Relaxed structures from a DFT study of these cases:
- interstitial O in Co (P63/mmc); ferromagnetic
- a neutral Co vacancy in Co (P63/mmc); ferromagnetic
- O trapped at a vacancy in Co (P63/mmc); ferromagnetic
- O migration by the interstitial mechanism in Co (P63/mmc); ferromagnetic

They can include metastable forms, forms that only their symmetry keeps from distorting, and reference structures, such as a clean host or a free molecule. Many lattices were held, and may come from another functional. Learned potentials proposed many of the starting structures, and made any amorphous part.

A supercell (96 Co and 1 O atoms, net moment 158.3 μB), relaxed in RPBE:
97
Lattice="10.0648 0 0 -5.0324 8.7164 0 0 0 12.1992" pbc="T T T"
Co 2.517 1.586 0.938
Co -3.889 7.923 0.938
Co -1.142 7.923 0.939
Co -0.038 1.475 0.997
Co 5.072 1.475 0.996
Co 7.549 1.455 1.014
Co -1.259 3.631 1.014
Co 1.252 3.648 1.015
Co 3.781 3.647 1.015
Co 6.293 3.631 1.014
Co -2.515 5.767 0.997
Co 0.01 5.798 1.015
Co 2.516 5.812 1.015
Co 5.023 5.798 1.015
Co 1.275 7.988 1.015
Co 3.758 7.988 1.014
O 2.515 0.002 2.033
Co 6.307 0.729 3.052
Co 8.79 0.729 3.052
Co 1.143 0.794 3.128
Co 3.89 0.793 3.129
Co -0.01 2.918 3.053
Co 2.516 2.95 3.071
Co 5.043 2.918 3.053
Co 7.549 2.906 3.053
Co -1.252 5.07 3.052
Co 1.26 5.086 3.054
Co 3.773 5.086 3.054
Co 6.284 5.07 3.053
Co -2.516 7.131 3.128
Co 0.039 7.242 3.072
Co 4.994 7.242 3.071
Co 2.517 7.262 3.053
Co -0.019 1.464 5.105
Co 2.516 1.463 5.104
Co 5.052 1.464 5.104
Co 7.549 1.454 5.092
Co -1.259 3.632 5.092
Co 1.255 3.633 5.091
Co 3.778 3.633 5.091
Co 6.291 3.632 5.093
Co -2.516 5.789 5.104
Co -0.001 5.808 5.091
Co 2.516 5.811 5.083
Co 5.034 5.808 5.091
Co -3.782 7.986 5.104
Co -1.25 7.986 5.105
Co 1.261 7.993 5.091
Co 3.772 7.993 5.091
Co 1.255 0.729 7.123
Co 3.778 0.729 7.123
Co 6.295 0.725 7.126
Co 8.803 0.725 7.126
Co 0 2.91 7.126
Co 2.516 2.911 7.12
Co 5.033 2.91 7.126
Co 7.549 2.906 7.123
Co -1.255 5.083 7.126
Co 1.26 5.087 7.114
Co 3.772 5.086 7.113
Co 6.287 5.083 7.126
Co -2.516 7.26 7.123
Co 0.005 7.262 7.12
Co 2.516 7.262 7.114
Co 5.028 7.262 7.12
Co -0.004 1.456 9.146
Co 2.517 1.457 9.143
Co 5.037 1.456 9.146
Co 1.255 3.634 9.14
Co 3.778 3.635 9.14
Co -2.516 5.806 9.147
Co 0 5.807 9.141
Co 2.517 5.811 9.144
Co 5.032 5.807 9.14
Co -3.778 7.988 9.143
Co -1.254 7.988 9.143
Co 1.262 7.992 9.141
Co 3.771 7.992 9.14
Co 7.549 1.456 9.153
Co -1.26 3.631 9.153
Co 6.293 3.631 9.153
Co 1.25 0.731 11.161
Co 3.783 0.731 11.161
Co 6.293 0.724 11.175
Co 8.805 0.724 11.175
Co 0.001 2.909 11.175
Co 2.517 2.928 11.162
Co 5.031 2.909 11.175
Co 7.549 2.906 11.183
Co -1.254 5.084 11.175
Co 1.259 5.085 11.174
Co 3.774 5.085 11.174
Co 6.287 5.084 11.175
Co -2.516 7.255 11.161
Co 0.019 7.253 11.162
Co 2.517 7.263 11.174
Co 5.013 7.253 11.162

A supercell (95 Co and 1 O atoms, net moment 157.3 μB), relaxed in RPBE:
96
Lattice="10.0648 0 0 -5.0324 8.7164 0 0 0 12.1992" pbc="T T T"
O 0 0.232 0.152
Co 5.032 1.45 1.018
Co 2.557 1.467 1.036
Co 7.508 1.467 1.036
Co -1.239 3.604 1.017
Co 1.239 3.603 1.016
Co 3.779 3.634 1.016
Co 6.285 3.634 1.016
Co -2.503 5.789 1.02
Co 0 5.801 1.015
Co 2.503 5.789 1.02
Co 5.032 5.78 1.036
Co -1.244 7.98 1.016
Co 1.244 7.98 1.016
Co -3.688 7.951 1.086
Co 3.687 7.951 1.087
Co 0 2.863 3.011
Co 1.25 0.738 3.063
Co 3.779 0.715 3.054
Co 6.286 0.715 3.054
Co 8.815 0.738 3.063
Co 2.516 2.9 3.051
Co 5.032 2.902 3.05
Co 7.549 2.901 3.051
Co -1.254 5.072 3.052
Co 1.254 5.071 3.051
Co 3.772 5.075 3.058
Co 6.293 5.075 3.058
Co -2.5 7.244 3.06
Co 2.5 7.244 3.06
Co 0 7.254 3.053
Co 5.033 7.253 3.066
Co 0 1.446 5.113
Co 2.518 1.449 5.074
Co 7.547 1.449 5.074
Co 5.033 1.452 5.079
Co -1.25 3.622 5.066
Co 1.25 3.622 5.066
Co 3.775 3.629 5.086
Co 6.29 3.629 5.086
Co -2.514 5.803 5.087
Co 0 5.808 5.085
Co 2.514 5.803 5.087
Co 5.033 5.808 5.09
Co -3.768 7.989 5.077
Co -1.252 7.986 5.09
Co 1.253 7.986 5.089
Co 3.768 7.989 5.077
Co 1.264 0.729 7.114
Co 3.776 0.726 7.106
Co 6.289 0.726 7.106
Co 8.801 0.729 7.115
Co 0 2.909 7.115
Co 2.516 2.912 7.108
Co 5.032 2.906 7.113
Co 7.549 2.912 7.107
Co -1.258 5.081 7.112
Co 1.258 5.081 7.112
Co 3.776 5.087 7.118
Co 6.289 5.087 7.118
Co -2.515 7.263 7.113
Co 0 7.26 7.121
Co 2.515 7.262 7.112
Co 5.033 7.267 7.111
Co 0 1.464 9.128
Co 2.532 1.468 9.136
Co 5.032 1.456 9.142
Co 7.532 1.469 9.136
Co -1.26 3.634 9.149
Co 1.26 3.634 9.149
Co 3.777 3.641 9.142
Co 6.288 3.641 9.142
Co -2.514 5.813 9.145
Co 0 5.811 9.149
Co 2.514 5.813 9.145
Co -3.765 7.992 9.143
Co -1.256 7.995 9.143
Co 1.256 7.995 9.143
Co 3.765 7.992 9.143
Co 5.032 5.824 9.156
Co 1.344 0.775 11.117
Co 8.721 0.775 11.117
Co 3.786 0.729 11.178
Co 6.278 0.73 11.179
Co 0 2.945 11.175
Co 2.523 2.916 11.181
Co 5.032 2.911 11.178
Co 7.542 2.916 11.182
Co -1.259 5.085 11.182
Co 1.259 5.085 11.182
Co 3.777 5.09 11.183
Co 6.288 5.09 11.183
Co -2.489 7.248 11.17
Co 2.489 7.248 11.17
Co 5.033 7.24 11.188
Co 0 7.263 11.177

A supercell (95 Co and 1 O atoms, net moment 157.4 μB), relaxed in RPBE:
96
Lattice="10.0648 0 0 -5.0324 8.7164 0 0 0 12.1992" pbc="T T T"
O 9.298 1.011 1.018
Co 2.49 1.44 1.016
Co 4.989 1.456 1.016
Co 7.445 1.47 1.017
Co -1.258 3.641 1.016
Co 1.233 3.617 1.016
Co 3.767 3.629 1.016
Co 6.271 3.629 1.016
Co -2.529 5.804 1.017
Co -0.011 5.807 1.016
Co 2.497 5.774 1.017
Co 5.021 5.797 1.016
Co 3.737 7.894 1.017
Co -3.767 7.988 1.017
Co -1.268 7.984 1.017
Co 1.225 7.971 1.017
Co 8.836 0.744 3.02
Co 2.511 2.903 3.045
Co 1.282 0.732 3.063
Co 3.776 0.72 3.053
Co 6.277 0.723 3.056
Co 0.016 2.925 3.063
Co 5.027 2.903 3.053
Co 7.548 2.92 3.057
Co -1.264 5.087 3.051
Co 1.253 5.091 3.053
Co 3.768 5.082 3.052
Co 6.283 5.081 3.051
Co -2.518 7.258 3.051
Co -0.007 7.26 3.055
Co 2.506 7.255 3.056
Co 5.044 7.258 3.056
Co -0.009 1.448 5.086
Co 7.554 1.446 5.059
Co 2.513 1.452 5.078
Co 5.032 1.453 5.087
Co -1.259 3.633 5.082
Co 1.256 3.631 5.077
Co 3.772 3.631 5.084
Co 6.289 3.63 5.089
Co -2.518 5.811 5.084
Co -0.002 5.811 5.086
Co 2.515 5.812 5.087
Co 5.029 5.812 5.089
Co -3.775 7.99 5.082
Co -1.26 7.989 5.086
Co 1.255 7.989 5.088
Co 3.77 8 5.059
Co 1.256 0.728 7.116
Co 3.771 0.726 7.116
Co 6.292 0.728 7.116
Co 8.803 0.725 7.115
Co 0 2.904 7.116
Co 2.515 2.906 7.116
Co 5.029 2.905 7.116
Co 7.548 2.9 7.116
Co -1.262 5.083 7.116
Co 1.255 5.083 7.116
Co 3.772 5.083 7.116
Co 6.288 5.084 7.116
Co -2.52 7.262 7.116
Co -0.002 7.263 7.116
Co 2.518 7.265 7.116
Co 5.026 7.267 7.116
Co -0.008 1.449 9.146
Co 5.032 1.452 9.145
Co 3.772 3.631 9.148
Co 6.289 3.63 9.143
Co -2.518 5.811 9.149
Co -0.002 5.811 9.146
Co 2.515 5.812 9.145
Co 5.03 5.812 9.143
Co -3.775 7.99 9.15
Co -1.26 7.989 9.146
Co 1.255 7.989 9.144
Co 7.553 1.446 9.171
Co 2.513 1.452 9.154
Co -1.259 3.632 9.15
Co 1.255 3.631 9.155
Co 3.77 7.998 9.171
Co 1.282 0.732 11.168
Co 3.776 0.72 11.179
Co 6.277 0.722 11.177
Co 8.838 0.745 11.212
Co 0.016 2.925 11.168
Co 2.511 2.904 11.187
Co 5.027 2.903 11.179
Co 7.548 2.92 11.176
Co -1.265 5.088 11.181
Co 1.253 5.09 11.179
Co 3.769 5.083 11.179
Co 6.284 5.081 11.182
Co -2.518 7.258 11.181
Co -0.007 7.261 11.178
Co 2.506 7.256 11.176
Co 5.043 7.258 11.175

A supercell (95 Co and 1 O atoms, net moment 157.2 μB), relaxed in RPBE:
96
Lattice="10.0648 0 0 -5.0324 8.7164 0 0 0 12.1992" pbc="T T T"
Co 2.537 1.444 1.001
Co 7.527 1.444 1
Co 5.032 1.456 1.018
Co 3.783 3.637 1.014
Co 6.282 3.638 1.014
Co -1.261 3.657 1
Co 1.26 3.656 1
Co -2.519 5.811 1.019
Co -0.001 5.821 1.021
Co 2.518 5.811 1.019
Co 5.032 5.803 1.014
Co -3.756 7.979 1.001
Co -1.25 7.986 1.022
Co 1.25 7.986 1.021
Co 3.754 7.978 1
O 0.006 1.444 1.843
Co 2.534 2.915 3.044
Co 7.533 2.915 3.043
Co 5.033 7.243 3.045
Co 1.288 0.709 3.071
Co 3.778 0.725 3.056
Co 6.289 0.724 3.056
Co 8.78 0.71 3.067
Co 0.001 2.935 3.065
Co 5.033 2.904 3.051
Co -1.257 5.087 3.056
Co 1.258 5.088 3.056
Co 3.774 5.085 3.052
Co 6.292 5.085 3.052
Co -2.513 7.263 3.056
Co 0 7.264 3.057
Co 2.514 7.263 3.056
Co 0 1.453 5.122
Co 2.521 1.457 5.083
Co 5.033 1.452 5.087
Co 7.545 1.457 5.081
Co -1.263 3.633 5.081
Co 1.264 3.634 5.08
Co 3.776 3.633 5.091
Co 6.29 3.633 5.09
Co -2.515 5.812 5.087
Co 0 5.811 5.09
Co 2.516 5.812 5.087
Co 5.033 5.809 5.091
Co -3.775 7.984 5.082
Co -1.258 7.99 5.09
Co 1.259 7.991 5.09
Co 3.776 7.985 5.081
Co 1.264 0.724 7.117
Co 3.775 0.728 7.122
Co 6.291 0.728 7.121
Co 8.802 0.723 7.116
Co 0 2.912 7.116
Co 2.515 2.905 7.118
Co 5.033 2.906 7.119
Co 7.55 2.905 7.118
Co -1.259 5.084 7.121
Co 1.26 5.084 7.121
Co 3.774 5.085 7.119
Co 6.291 5.085 7.119
Co -2.517 7.263 7.122
Co 0 7.264 7.113
Co 2.518 7.263 7.122
Co 5.032 7.265 7.118
Co 0 1.453 9.117
Co 3.774 3.632 9.147
Co 6.291 3.632 9.147
Co 0 5.814 9.147
Co 5.032 5.812 9.147
Co -1.256 7.989 9.148
Co 1.256 7.989 9.148
Co 2.514 1.451 9.164
Co 5.032 1.453 9.151
Co 7.551 1.451 9.164
Co -1.255 3.631 9.164
Co 1.255 3.631 9.164
Co -2.516 5.811 9.151
Co 2.516 5.811 9.151
Co -3.774 7.994 9.164
Co 3.774 7.994 9.164
Co 1.243 0.736 11.187
Co 3.778 0.725 11.182
Co 6.286 0.725 11.181
Co 8.822 0.736 11.188
Co 0 2.889 11.188
Co 2.512 2.904 11.187
Co 5.032 2.908 11.178
Co 7.553 2.904 11.187
Co -1.259 5.09 11.181
Co 1.258 5.09 11.181
Co 3.775 5.085 11.179
Co 6.289 5.085 11.179
Co -2.513 7.262 11.182
Co 0 7.264 11.179
Co 2.512 7.262 11.182
Co 5.032 7.269 11.187
